Relaxed crystal structures

Zr3Ni3CuSn3 (P3m1), relaxed in r2SCAN:
{"group": "P3m1", "cell": {"a": 4.375, "c": 10.739}, "sites": [["Zr", "1a", 0, 0, 0], ["Zr", "1c", "2/3", "1/3", 0.3242], ["Zr", "1b", "1/3", "2/3", 0.648], ["Ni", "1a", 0, 0, 0.2406], ["Ni", "1c", "2/3", "1/3", 0.5702], ["Ni", "1b", "1/3", "2/3", 0.9122], ["Sn", "1a", 0, 0, 0.4841], ["Sn", "1c", "2/3", "1/3", 0.83], ["Sn", "1b", "1/3", "2/3", 0.1609], ["Cu", "1a", 0, 0, 0.7444]]}

Zr3Ni4Sn3 (P3m1), relaxed in r2SCAN:
{"group": "P3m1", "cell": {"a": 4.36, "c": 10.712}, "sites": [["Zr", "1a", 0, 0, 0], ["Zr", "1c", "2/3", "1/3", 0.3251], ["Zr", "1b", "1/3", "2/3", 0.6518], ["Ni", "1a", 0, 0, 0.2436], ["Ni", "1c", "2/3", "1/3", 0.5705], ["Ni", "1b", "1/3", "2/3", 0.9122], ["Sn", "1a", 0, 0, 0.489], ["Sn", "1c", "2/3", "1/3", 0.8278], ["Sn", "1b", "1/3", "2/3", 0.1616], ["Ni", "1a", 0, 0, 0.7539]]}

Zr2Cu3Al10 (P4/mmm), relaxed in r2SCAN:
{"group": "P4/mmm", "cell": {"a": 5.696, "c": 7.32}, "sites": [["Zr", "2f", 0, 0.5, 0], ["Cu", "2e", 0, 0.5, 0.5], ["Cu", "1d", 0.5, 0.5, 0.5], ["Al", "1a", 0, 0, 0], ["Al", "1c", 0.5, 0.5, 0], ["Al", "8r", 0.2472, 0.2472, 0.2926]]}

Zr4Cu7Al4 (P-43m), relaxed in r2SCAN:
{"group": "P-43m", "cell": {"a": 6.153}, "sites": [["Zr", "4e", 0.2357, 0.2357, 0.2357], ["Al", "4e", 0.7449, 0.7449, 0.7449], ["Cu", "1b", 0.5, 0.5, 0.5], ["Cu", "3c", 0, 0.5, 0.5], ["Cu", "3d", 0.5, 0, 0]]}

Zr4Cu3Ge8 (P-42m), relaxed in r2SCAN:
{"group": "P-42m", "cell": {"a": 5.375, "c": 8.995}, "sites": [["Zr", "4n", 0.2518, 0.2518, 0.2428], ["Ge", "4n", 0.2381, 0.2381, 0.6605], ["Cu", "1b", 0.5, 0.5, 0.5], ["Cu", "2f", 0.5, 0, 0.5], ["Ge", "1a", 0, 0, 0], ["Ge", "1d", 0.5, 0.5, 0], ["Ge", "2e", 0.5, 0, 0]]}

Zr4Cu7Ga4 (P-43m), relaxed in r2SCAN:
{"group": "P-43m", "cell": {"a": 6.124}, "sites": [["Zr", "4e", 0.2359, 0.2359, 0.2359], ["Ga", "4e", 0.7473, 0.7473, 0.7473], ["Cu", "1b", 0.5, 0.5, 0.5], ["Cu", "3c", 0, 0.5, 0.5], ["Cu", "3d", 0.5, 0, 0]]}

Zr3Cu5Al3 (P3m1), relaxed in r2SCAN:
{"group": "P3m1", "cell": {"a": 4.339, "c": 10.672}, "sites": [["Zr", "1a", 0, 0, 0.99], ["Zr", "1c", "2/3", "1/3", 0.3378], ["Zr", "1b", "1/3", "2/3", 0.6775], ["Cu", "1a", 0, 0, 0.2454], ["Cu", "1c", "2/3", "1/3", 0.5892], ["Cu", "1b", "1/3", "2/3", 0.9185], ["Al", "1a", 0, 0, 0.5067], ["Al", "1c", "2/3", "1/3", 0.8337], ["Al", "1b", "1/3", "2/3", 0.1665], ["Cu", "1c", "2/3", "1/3", 0.0899], ["Cu", "1b", "1/3", "2/3", 0.4233]]}

Y2Zr2Cu7Al4 (Cmm2), relaxed in r2SCAN:
{"group": "Cmm2", "cell": {"a": 8.903, "b": 8.826, "c": 6.267}, "sites": [["Zr", "4d", 0.2393, 0, 0.236], ["Y", "4e", 0, 0.2331, 0.7624], ["Al", "4d", 0.2623, 0, 0.7402], ["Al", "4e", 0, 0.2534, 0.2538], ["Cu", "2b", 0, 0.5, 0.4857], ["Cu", "2b", 0, 0.5, 0.0124], ["Cu", "2a", 0, 0, 0.4772], ["Cu", "4c", 0.25, 0.25, 0.0119], ["Cu", "4c", 0.25, 0.25, 0.4851]]}

Zr4Cu7Al4 (I-42m), relaxed in r2SCAN:
{"group": "I-42m", "cell": {"a": 6.159, "c": 12.261}, "sites": [["Zr", "8i", 0.2319, 0.2319, 0.1181], ["Al", "8i", 0.2544, 0.2544, 0.8729], ["Cu", "2b", 0, 0, 0.5], ["Cu", "4c", 0, 0.5, 0], ["Cu", "4d", 0, 0.5, 0.25], ["Cu", "4e", 0, 0, 0.2605]]}

Zr4Cu7Al4 (Pm), relaxed in r2SCAN:
{"group": "Pm", "cell": {"a": 7.243, "b": 4.165, "c": 7.911, "beta": 90.43}, "sites": [["Al", "1a", 0, 0, 0], ["Al", "1a", -0.0066, 0, 0.468], ["Al", "1b", 0.4994, 0.5, -0.0237], ["Al", "1b", 0.4966, 0.5, 0.4897], ["Zr", "1a", 0.3618, 0, 0.2417], ["Zr", "1b", 0.8072, 0.5, 0.2403], ["Zr", "1a", 0.6661, 0, 0.7094], ["Zr", "1b", 0.1614, 0.5, 0.7314], ["Cu", "1a", 0.6694, 0, 0.0521], ["Cu", "1b", 0.1664, 0.5, 0.0751], ["Cu", "1b", 0.1627, 0.5, 0.39], ["Cu", "1a", 0.3226, 0, 0.5751], ["Cu", "1a", 0.329, 0, 0.8991], ["Cu", "1b", 0.836, 0.5, 0.5717], ["Cu", "1b", 0.834, 0.5, 0.8954]]}
